Relaxed structures from a DFT study of the Σ9 (111)/(-1-15)[1-10] asymmetric tilt grain boundary in diamond-cubic Ge

They can include metastable forms and reference structures, such as a clean host or a free molecule. Learned potentials proposed many of the starting structures, and made any amorphous part.

One form of the boundary (Ge124), relaxed in r2SCAN:
124
Lattice="8.028 0 0.0011 2.007 10.4287 -0.0047 2.0016 -2.053 34.5963" pbc="T T T"
Ge 3.013 5.213 1.222
Ge 7.022 5.212 1.212
Ge 5.011 8.713 1.161
Ge 9.038 8.698 1.18
Ge 1.006 1.736 1.29
Ge 5.017 1.727 1.312
Ge 3.017 7.529 1.982
Ge 7.018 7.534 1.951
Ge 3 0.558 2.121
Ge 7.037 0.558 2.111
Ge 1.001 4.084 2.065
Ge 5.02 4.078 2.072
Ge 3.015 7.498 4.417
Ge 7.02 7.511 4.375
Ge 4.976 4.058 4.53
Ge 9.075 4.067 4.526
Ge 2.992 0.538 4.607
Ge 7.048 0.494 4.598
Ge 7.031 2.907 5.23
Ge 5.034 6.408 5.344
Ge 9.016 6.42 5.332
Ge 7.016 9.772 5.325
Ge 3.007 2.87 5.393
Ge 3.026 9.726 5.427
Ge 7.029 2.705 7.62
Ge 7.025 8.917 7.618
Ge 2.997 3.667 7.698
Ge 5.078 7.358 7.694
Ge 8.978 7.363 7.689
Ge 3.016 8.775 7.742
Ge 1.126 2.399 8.723
Ge 4.898 2.453 8.716
Ge 0.999 0.044 9.545
Ge 5.021 0.096 9.495
Ge 8.318 6.245 9.818
Ge 5.739 6.257 9.826
Ge 5.108 3.989 10.63
Ge 8.94 3.967 10.624
Ge 3.031 -0.285 10.886
Ge 7.002 -0.28 10.893
Ge 5.092 7.809 11.665
Ge 8.957 7.802 11.659
Ge 3.013 3.683 11.911
Ge 7.022 3.551 12.076
Ge 3.016 1.33 12.742
Ge 7.017 1.235 12.832
Ge 3.012 7.421 12.955
Ge 7.025 7.489 13.146
Ge 3.012 5.148 13.876
Ge 7.021 5.155 13.931
Ge 9.059 0.89 14.136
Ge 4.991 0.899 14.165
Ge 3.026 8.982 14.895
Ge 7.01 9.032 15.038
Ge 5.005 4.762 15.269
Ge 9.043 4.762 15.256
Ge 5.007 2.44 16.076
Ge 9.04 2.434 16.05
Ge 9.068 8.634 16.325
Ge 4.982 8.61 16.351
Ge 5.005 6.302 17.181
Ge 9.043 6.317 17.157
Ge 2.999 2.042 17.438
Ge 7.036 2.057 17.414
Ge 7.06 -0.251 18.244
Ge 2.973 -0.275 18.27
Ge 3.001 5.925 18.545
Ge 7.034 5.919 18.519
Ge 2.998 3.598 19.339
Ge 7.036 3.598 19.326
Ge 5.031 -0.672 19.557
Ge 9.015 -0.623 19.7
Ge 7.05 7.46 20.43
Ge 2.982 7.47 20.459
Ge 5.02 3.204 20.664
Ge 9.029 3.211 20.719
Ge 5.016 0.87 21.449
Ge 9.029 0.938 21.64
Ge 5.024 7.124 21.763
Ge 9.025 7.029 21.853
Ge 5.019 4.808 22.519
Ge 9.028 4.676 22.684
Ge 3.084 0.557 22.936
Ge 6.949 0.551 22.93
Ge 5.039 8.639 23.702
Ge 9.01 8.644 23.709
Ge 3.101 4.392 23.971
Ge 6.933 4.37 23.965
Ge 3.723 2.115 24.777
Ge 6.302 2.102 24.769
Ge 11.042 8.315 25.05
Ge 7.02 8.263 25.1
Ge 7.143 5.906 25.879
Ge 10.915 5.96 25.872
Ge 9.025 -0.416 26.853
Ge 3.063 0.996 26.906
Ge 6.964 1.001 26.901
Ge 9.045 4.693 26.897
Ge 5.016 -0.558 26.977
Ge 5.012 5.654 26.975
Ge 9.015 -1.367 29.168
Ge 9.034 5.489 29.202
Ge 5.025 -1.413 29.27
Ge 3.025 1.94 29.263
Ge 7.008 1.951 29.251
Ge 5.01 5.452 29.365
Ge 9.049 7.821 29.988
Ge 4.993 7.865 29.997
Ge 2.966 4.292 30.069
Ge 7.065 4.301 30.065
Ge 5.022 0.849 30.22
Ge 9.027 0.862 30.178
Ge 7.021 4.281 32.524
Ge 11.04 4.275 32.53
Ge 5.004 7.802 32.485
Ge 9.041 7.801 32.474
Ge 5.023 0.825 32.644
Ge 9.024 0.83 32.613
Ge 7.024 6.633 33.283
Ge 11.035 6.623 33.305
Ge 7.03 -0.354 33.434
Ge 3.003 -0.338 33.416
Ge 5.02 3.148 33.383
Ge 9.029 3.147 33.373

One form of the boundary (Ge130), relaxed in r2SCAN:
130
Lattice="8.028 0 0.002 2.007 10.4287 -0.0056 3.9854 4.0317 36.1014" pbc="T T T"
Ge 5.017 6.393 0.347
Ge 7.04 2.859 0.426
Ge 9.03 6.388 0.379
Ge 7.061 9.865 0.368
Ge 2.996 2.87 0.458
Ge 2.973 9.862 0.478
Ge 5.015 6.404 2.791
Ge 9.035 6.383 2.834
Ge 7.091 9.857 2.834
Ge 2.999 2.863 2.916
Ge 7.043 2.87 2.895
Ge 2.952 9.891 2.943
Ge 5.026 8.759 3.512
Ge 3.019 5.212 3.6
Ge 7.017 5.218 3.585
Ge 5.031 1.721 3.702
Ge 9.031 8.641 3.822
Ge 0.998 1.761 3.885
Ge 5.026 8.781 5.906
Ge 3.055 5.205 6.024
Ge 6.984 5.219 6.01
Ge 5.038 1.658 6.156
Ge 1.002 1.806 6.449
Ge 9.053 8.594 6.367
Ge 5.028 3.99 6.862
Ge 3.235 7.471 6.936
Ge 6.831 7.485 6.93
Ge 9.025 4.273 7.001
Ge 9.003 10.948 7.128
Ge 5.062 10.968 7.069
Ge 5.039 7.029 8.666
Ge 5.013 4.654 9.223
Ge 8.999 5.173 9.353
Ge 8.331 10.452 9.468
Ge 5.74 10.671 9.475
Ge 8.924 7.982 10.195
Ge 7.043 4.155 10.503
Ge 2.968 4.253 10.509
Ge 5.044 8.536 10.498
Ge 7.003 1.737 11.23
Ge 3.048 1.873 11.229
Ge 2.928 8.036 11.646
Ge 7.029 7.888 11.763
Ge 6.968 5.571 12.53
Ge 3.04 5.709 12.48
Ge 11.049 11.827 12.589
Ge 5.018 1.492 12.692
Ge 7.038 9.582 13.549
Ge 10.983 9.57 13.556
Ge 9.037 5.286 13.815
Ge 4.985 5.261 13.892
Ge 9.039 2.943 14.554
Ge 5.003 2.947 14.67
Ge 5.002 9.161 14.881
Ge 9.008 9.194 14.958
Ge 9.017 6.847 15.721
Ge 5.011 6.854 15.74
Ge 2.978 2.547 15.986
Ge 7.048 2.573 15.978
Ge 4.993 10.676 16.827
Ge 9.025 10.716 16.88
Ge 2.999 6.463 17.084
Ge 7.017 6.454 17.093
Ge 2.99 4.134 17.874
Ge 7.034 4.127 17.889
Ge 6.995 10.312 18.214
Ge 11.039 10.305 18.229
Ge 7.012 7.985 19.01
Ge 11.03 7.976 19.019
Ge 5.004 3.723 19.222
Ge 9.036 3.763 19.276
Ge 6.981 11.866 20.125
Ge 11.051 11.892 20.117
Ge 5.012 7.592 20.382
Ge 9.019 7.585 20.363
Ge 5.021 5.245 21.144
Ge 9.027 5.278 21.222
Ge 9.026 11.493 21.433
Ge 4.99 11.496 21.549
Ge 9.044 9.178 22.211
Ge 4.992 9.153 22.288
Ge 3.046 4.869 22.547
Ge 6.991 4.857 22.554
Ge 9.011 12.947 23.41
Ge 4.987 13.041 23.508
Ge 10.99 8.73 23.623
Ge 7.061 8.868 23.573
Ge 7 6.551 24.339
Ge 11.101 6.404 24.457
Ge 10.982 12.566 24.874
Ge 7.026 12.702 24.872
Ge 8.985 5.903 25.604
Ge 11.061 10.186 25.594
Ge 6.987 10.285 25.6
Ge 5.105 6.457 25.908
Ge 8.289 3.768 26.628
Ge 5.699 3.987 26.635
Ge 5.03 9.267 26.75
Ge 9.016 9.785 26.88
Ge 8.99 7.41 27.436
Ge 5.026 3.491 28.975
Ge 8.967 3.471 29.033
Ge 5.004 10.166 29.102
Ge 7.198 6.954 29.173
Ge 10.795 6.968 29.167
Ge 9.001 10.449 29.241
Ge 4.977 5.845 29.736
Ge 13.027 12.633 29.653
Ge 8.991 12.781 29.946
Ge 7.045 9.22 30.093
Ge 10.974 9.234 30.079
Ge 9.004 5.658 30.196
Ge 13.031 12.678 32.218
Ge 4.998 5.798 32.281
Ge 8.998 12.719 32.401
Ge 7.012 9.221 32.518
Ge 11.01 9.227 32.503
Ge 9.004 5.68 32.59
Ge 11.077 4.549 33.16
Ge 6.986 11.569 33.208
Ge 11.03 11.577 33.187
Ge 6.939 4.582 33.269
Ge 9.014 8.035 33.311
Ge 4.994 8.056 33.269
Ge 11.056 4.577 35.625
Ge 11.033 11.569 35.645
Ge 6.968 4.574 35.735
Ge 4.999 8.051 35.724
Ge 6.989 11.58 35.676
Ge 9.012 8.046 35.756

One form of the boundary (Ge118), relaxed in r2SCAN:
118
Lattice="8.028 0 0.0008 2.007 10.4287 -0.0073 2.0196 2.8938 32.8303" pbc="T T T"
Ge 3.016 2.864 0.448
Ge 7.02 2.864 0.436
Ge 5.018 6.387 0.364
Ge 9.032 6.394 0.36
Ge 7.059 9.872 0.382
Ge 2.975 9.856 0.465
Ge 5.016 6.405 2.8
Ge 9.039 6.378 2.822
Ge 3.035 2.853 2.907
Ge 7.005 2.876 2.903
Ge 2.949 9.887 2.924
Ge 7.087 9.858 2.855
Ge 5.019 8.759 3.516
Ge 3.027 5.203 3.588
Ge 7.017 5.224 3.595
Ge 5.031 1.692 3.81
Ge 0.997 1.786 3.781
Ge 9.031 8.634 3.817
Ge 5.005 8.786 5.909
Ge 3.066 5.19 6.01
Ge 6.99 5.24 6.023
Ge 5.037 1.634 6.329
Ge 0.999 1.834 6.272
Ge 9.055 8.588 6.36
Ge 5.039 4.001 6.896
Ge 3.23 7.449 6.923
Ge 6.817 7.509 6.949
Ge 9.036 4.267 6.969
Ge 9.116 10.945 7.112
Ge 4.95 10.974 7.067
Ge 5.016 7.032 8.679
Ge 5.038 4.658 9.253
Ge 9.065 5.188 9.327
Ge 9.741 10.452 9.462
Ge 4.302 10.661 9.476
Ge 9.131 7.995 10.188
Ge 2.982 4.249 10.53
Ge 7.104 4.185 10.489
Ge 4.979 8.535 10.512
Ge 7.102 1.755 11.219
Ge 2.893 1.874 11.244
Ge 7.103 8.017 11.633
Ge 2.984 7.929 11.786
Ge 5.007 1.433 12.532
Ge 7.01 5.674 12.46
Ge 3.063 5.629 12.554
Ge 0.98 1.469 12.748
Ge 7.076 9.58 13.521
Ge 2.983 9.584 13.608
Ge 9.025 5.303 13.831
Ge 5.062 5.263 13.87
Ge 5.046 2.92 14.55
Ge 9.008 2.997 14.66
Ge 5.055 9.167 14.892
Ge 9.017 9.202 14.983
Ge 5.034 6.845 15.732
Ge 9.032 6.848 15.741
Ge 3.035 2.573 15.928
Ge 7.007 2.576 16.015
Ge 5.051 10.723 16.817
Ge 9.023 10.726 16.904
Ge 3.026 6.45 17.092
Ge 7.024 6.454 17.1
Ge 3.041 4.097 17.849
Ge 7.003 4.132 17.94
Ge 3.05 10.302 18.172
Ge 7.012 10.379 18.282
Ge 3.033 7.995 19.001
Ge 6.996 8.036 18.962
Ge 9.075 3.715 19.224
Ge 4.982 3.719 19.311
Ge 11.078 11.829 20.084
Ge 8.995 7.67 20.278
Ge 7.051 11.866 20.3
Ge 5.048 7.625 20.372
Ge 9.074 5.37 21.046
Ge 4.955 5.282 21.199
Ge 9.165 11.425 21.588
Ge 4.956 11.544 21.613
Ge 7.079 4.764 22.32
Ge 9.076 9.05 22.303
Ge 4.954 9.114 22.343
Ge 2.927 5.304 22.645
Ge 7.756 2.637 23.356
Ge 2.317 2.847 23.37
Ge 2.993 8.111 23.505
Ge 7.02 8.64 23.579
Ge 7.042 6.267 24.153
Ge 2.942 2.354 25.72
Ge 7.108 2.324 25.765
Ge 5.241 5.79 25.883
Ge 8.828 5.849 25.909
Ge 3.022 9.032 25.864
Ge 7.019 9.298 25.936
Ge 3.003 4.711 26.472
Ge 7.021 11.665 26.503
Ge 11.059 11.465 26.56
Ge 5.068 8.058 26.809
Ge 8.992 8.109 26.822
Ge 7.053 4.512 26.923
Ge 3.027 4.665 29.015
Ge 7.027 11.606 29.022
Ge 11.061 11.513 29.051
Ge 5.041 8.075 29.238
Ge 9.031 8.096 29.244
Ge 7.039 4.54 29.316
Ge 9.109 3.412 29.908
Ge 5.053 10.423 29.929
Ge 9.023 10.446 29.925
Ge 4.971 3.441 29.977
Ge 3.019 6.921 30.01
Ge 7.042 6.893 30.032
Ge 4.999 3.427 32.45
Ge 9.083 3.443 32.367
Ge 5.038 10.435 32.396
Ge 9.042 10.434 32.384
Ge 3.026 6.905 32.472
Ge 7.04 6.912 32.469

One form of the boundary (Ge120), relaxed in r2SCAN:
120
Lattice="8.028 0 -0.0022 2.007 10.4287 -0.0106 2.0217 3.1425 33.0912" pbc="T T T"
Ge 3.021 2.881 0.436
Ge 7.015 2.887 0.447
Ge 5.017 6.379 0.395
Ge 9.032 6.384 0.378
Ge 3.012 9.849 0.39
Ge 7.023 9.854 0.408
Ge 9.033 6.4 2.842
Ge 3.01 9.879 2.833
Ge 3.029 2.886 2.905
Ge 7.008 2.894 2.915
Ge 5.017 6.403 2.852
Ge 7.023 9.88 2.858
Ge 5.012 8.734 3.65
Ge 9.035 8.731 3.644
Ge 1.005 1.743 3.708
Ge 3.013 5.222 3.65
Ge 7.024 5.232 3.662
Ge 5.019 1.717 3.812
Ge 3.016 5.127 6.088
Ge 7.028 5.146 6.103
Ge 5.01 8.678 6.114
Ge 9.037 8.672 6.109
Ge 1.008 1.672 6.17
Ge 5.024 1.647 6.337
Ge 9.036 3.985 6.933
Ge 5.023 3.996 6.968
Ge 3.016 7.347 7.124
Ge 7.027 7.37 7.149
Ge 4.966 10.944 7.117
Ge 9.093 10.939 7.112
Ge 5.01 7.007 8.775
Ge 9.047 7.004 8.766
Ge 5.013 4.64 9.349
Ge 9.035 4.632 9.32
Ge 4.306 10.781 9.546
Ge 9.75 10.783 9.543
Ge 9.11 8.614 10.548
Ge 4.944 8.615 10.556
Ge 2.999 4.209 10.67
Ge 7.035 4.221 10.658
Ge 2.955 1.881 11.399
Ge 7.086 1.888 11.393
Ge 7.029 8.22 11.808
Ge 3.009 8.085 11.946
Ge 7.03 5.836 12.532
Ge 3.006 5.741 12.613
Ge 5.025 1.49 12.716
Ge 1.004 1.55 12.865
Ge 7.031 9.691 13.742
Ge 3.011 9.695 13.784
Ge 5.046 5.411 13.933
Ge 9.007 5.415 13.954
Ge 5.038 3.061 14.652
Ge 9.017 3.093 14.761
Ge 5.036 9.302 15.109
Ge 9.021 9.301 15.121
Ge 5.027 6.961 15.856
Ge 9.027 6.965 15.873
Ge 3.039 2.707 16.06
Ge 7.003 2.675 16.094
Ge 9.008 10.832 17.035
Ge 5.044 10.864 17
Ge 3.02 6.575 17.222
Ge 7.021 6.578 17.238
Ge 3.027 4.239 17.974
Ge 7.012 4.238 17.986
Ge 3.031 10.447 18.334
Ge 7.009 10.478 18.443
Ge 3.04 8.124 19.141
Ge 7.002 8.128 19.162
Ge 9.037 3.845 19.31
Ge 5.016 3.849 19.353
Ge 11.043 11.99 20.229
Ge 7.023 12.05 20.378
Ge 9.041 7.799 20.482
Ge 5.018 7.704 20.563
Ge 9.039 5.454 21.149
Ge 5.018 5.319 21.287
Ge 4.961 11.651 21.702
Ge 9.093 11.658 21.696
Ge 5.012 9.318 22.437
Ge 9.048 9.33 22.425
Ge 2.937 4.926 22.546
Ge 7.104 4.924 22.539
Ge 7.742 2.759 23.549
Ge 2.297 2.757 23.552
Ge 7.035 8.9 23.746
Ge 3.012 8.907 23.775
Ge 3.001 6.536 24.329
Ge 7.038 6.532 24.32
Ge 5.021 6.169 25.946
Ge 2.954 2.601 25.982
Ge 7.081 2.595 25.978
Ge 9.031 6.192 25.971
Ge 7.024 9.544 26.127
Ge 3.011 9.555 26.162
Ge 7.024 11.892 26.758
Ge 11.04 11.868 26.924
Ge 3.011 4.867 26.986
Ge 7.037 4.862 26.98
Ge 5.019 8.394 26.992
Ge 9.032 8.413 27.007
Ge 7.028 11.822 29.283
Ge 7.035 4.805 29.445
Ge 5.024 8.307 29.433
Ge 9.034 8.317 29.444
Ge 11.043 11.797 29.386
Ge 3.012 4.808 29.451
Ge 5.024 3.66 30.236
Ge 7.031 7.137 30.242
Ge 5.04 10.645 30.18
Ge 9.019 10.654 30.19
Ge 9.038 3.661 30.262
Ge 3.014 7.139 30.253
Ge 5.032 10.653 32.648
Ge 5.024 3.685 32.687
Ge 9.035 3.691 32.705
Ge 3.016 7.155 32.717
Ge 7.03 7.16 32.699
Ge 9.027 10.658 32.659

One form of the boundary (Ge58), relaxed in r2SCAN:
{"group": "P-1", "cell": {"a": 4.014, "b": 10.62, "c": 32.407, "alpha": 81.39, "beta": 88.01, "gamma": 79.11}, "sites": [["Ge", "2i", 0.0045, 0.4817, 0.0384], ["Ge", "2i", 0.0101, 0.6041, 0.2474], ["Ge", "2i", 0.0257, 0.555, 0.3889], ["Ge", "2i", 0.083, 0.3724, 0.4457], ["Ge", "2i", 0.0875, 0.3546, 0.8296], ["Ge", "2i", 0.0982, 0.2133, 0.1335], ["Ge", "2i", 0.1005, 0.0608, 0.2395], ["Ge", "2i", 0.1067, 0.2467, 0.0585], ["Ge", "2i", 0.1172, 0.2312, 0.59], ["Ge", "2i", 0.187, 0.9883, 0.1693], ["Ge", "2i", 0.1955, 0.1626, 0.4176], ["Ge", "2i", 0.1964, 0.3641, 0.2758], ["Ge", "2i", 0.2089, 0.0693, 0.654], ["Ge", "2i", 0.233, 0.0852, 0.932], ["Ge", "2i", 0.2464, 0.118, 0.8541], ["Ge", "2i", 0.2609, 0.9921, 0.4786], ["Ge", "2i", 0.2809, 0.8587, 0.6259], ["Ge", "2i", 0.3046, 0.9041, 0.3022], ["Ge", "2i", 0.3116, 0.6677, 0.6795], ["Ge", "2i", 0.326, 0.8166, 0.0419], ["Ge", "2i", 0.3347, 0.8558, 0.9649], ["Ge", "2i", 0.3641, 0.7852, 0.4522], ["Ge", "2i", 0.4378, 0.6085, 0.5115], ["Ge", "2i", 0.4499, 0.464, 0.652], ["Ge", "2i", 0.4513, 0.5808, 0.0653], ["Ge", "2i", 0.4574, 0.6903, 0.8401], ["Ge", "2i", 0.4618, 0.547, 0.1429], ["Ge", "2i", 0.4622, 0.6836, 0.2816], ["Ge", "2i", 0.4934, 0.7944, 0.768]]}

One form of the boundary (Ge64), relaxed in r2SCAN:
64
Lattice="4.014 0 0 2.007 10.4287 -0.0056 1.0304 -4.6693 35.38" pbc="T T T"
Ge 3.998 1.163 0.386
Ge 2.005 4.646 0.402
Ge 4.032 8.095 0.441
Ge 3.993 1.148 2.842
Ge 1.991 4.662 2.837
Ge 4.047 8.087 2.917
Ge 3.991 3.487 3.582
Ge 1.986 -0.011 3.69
Ge 2.048 6.941 3.792
Ge 3.949 3.536 6.008
Ge 1.985 0.005 6.179
Ge 2.101 6.943 6.323
Ge 3.978 1.24 6.851
Ge 1.932 4.565 7.018
Ge 4.138 8.143 7.131
Ge 3.663 1.97 9.139
Ge 1.763 3.47 9.283
Ge 4.504 8.205 9.606
Ge 2.763 0.132 10.541
Ge 2.501 7.206 10.69
Ge 2.331 4.8 11.322
Ge 0.714 0.244 11.966
Ge 4.386 4.318 12.733
Ge 2.623 8.415 12.827
Ge 4.545 1.997 13.659
Ge 4.617 8.028 14.137
Ge 4.497 5.696 14.795
Ge 2.536 1.566 15.05
Ge 2.538 -0.757 15.952
Ge 2.495 5.33 16.152
Ge 2.526 3.053 17.009
Ge 4.548 -1.157 17.326
Ge 2.504 6.897 18.052
Ge 4.526 2.687 18.369
Ge 4.556 0.41 19.226
Ge 4.514 6.497 19.426
Ge 4.515 4.174 20.328
Ge 2.555 0.044 20.583
Ge 2.435 -2.288 21.24
Ge 2.506 3.743 21.718
Ge 4.428 -2.675 22.55
Ge 2.666 1.423 22.645
Ge 6.338 5.497 23.411
Ge 4.72 0.94 24.056
Ge 4.551 -1.465 24.687
Ge 4.289 5.609 24.836
Ge 2.548 -2.465 25.772
Ge 5.289 2.27 26.094
Ge 3.389 3.771 26.239
Ge 2.913 -2.403 28.246
Ge 5.12 1.175 28.359
Ge 3.074 4.5 28.526
Ge 4.951 -1.203 29.055
Ge 5.066 5.735 29.198
Ge 3.102 2.204 29.369
Ge 5.003 -1.201 31.586
Ge 5.066 5.751 31.687
Ge 3.061 2.253 31.795
Ge 3.005 -2.346 32.461
Ge 5.06 1.079 32.54
Ge 3.058 4.592 32.536
Ge 3.02 -2.355 34.936
Ge 5.047 1.094 34.976
Ge 3.053 4.577 34.992
